Relaxed point defects in TlBa2F7 (R-3)

Each is one defect in a periodic cell, named by the atoms that it adds and removes. Nearby atoms may have rearranged, and its site needn't be the most stable one. Unless it was free, the lattice is the bulk crystal's, which may come from another functional.

One interstitial Ag atom (AgBa12F42Tl6), relaxed in r2SCAN with the lattice free:
61
Lattice="0 0 10.575 0 -10.513 3.525 9.1045 5.2565 3.525" pbc="T T T"
Tl 1.456 -2.059 1.848
F 1.671 0.182 2.163
F 0.595 -4.071 2.659
F 6.679 3.538 3.54
F 1.346 -1.848 4.159
F 4.757 0.6 4.293
F 5.41 -3.462 4.425
F 1.928 -6.194 4.63
Ba 7.268 1.144 5.086
Ba 0.486 -4.063 5.302
Ba 3.744 -1.586 5.294
Tl 1.008 -8.202 5.373
Ba 4.613 -5.749 5.511
F 8.385 3.688 5.688
F 6.31 -1.403 5.967
F 3.181 -7.941 6.184
F 5.686 2.979 6.172
F 2.886 -3.847 6.304
F 2.255 0.266 6.438
F 6.391 -4.043 7.056
F 8.787 -2.327 7.065
F 0.881 -8.402 7.684
F 7.204 0.806 7.818
F 0.246 -4.075 7.95
F 3.805 -1.495 7.937
F 4.353 -5.725 8.155
F 0.98 -1.383 8.433
Ba 6.42 -1.64 8.611
Tl 2.494 0.256 8.75
Ba 3.228 -8.039 8.827
Ba 5.817 2.777 8.819
Tl 6.552 -5.518 8.898
Ba 2.626 -3.623 9.036
F 8.064 -3.879 9.213
F 4.692 0.463 9.492
F 5.24 -3.767 9.709
F 8.8 -1.187 9.697
F 1.841 -6.069 9.829
F 8.166 3.141 9.963
F 0.259 -2.935 10.581
F 2.654 -1.22 10.59
F 6.789 -5.528 11.209
F 6.159 -1.416 11.343
F 3.359 -8.241 11.475
F 5.865 2.679 11.462
F 2.734 -3.859 11.68
F 0.66 -8.952 11.958
Ba 4.433 0.486 12.136
Ba 8.559 -1.2 12.344
Tl 8.037 2.939 12.275
Ag 9.075 -5.26 12.36
Ba 5.301 -3.676 12.352
Ba 1.777 -6.407 12.561
F 7.117 0.931 13.017
F 3.635 -1.801 13.222
F 4.288 -5.863 13.354
F 7.7 -3.416 13.488
F 2.366 -8.8 14.106
F 8.45 -1.192 14.987
F 7.375 -5.444 15.482
Tl 7.589 -3.204 15.8
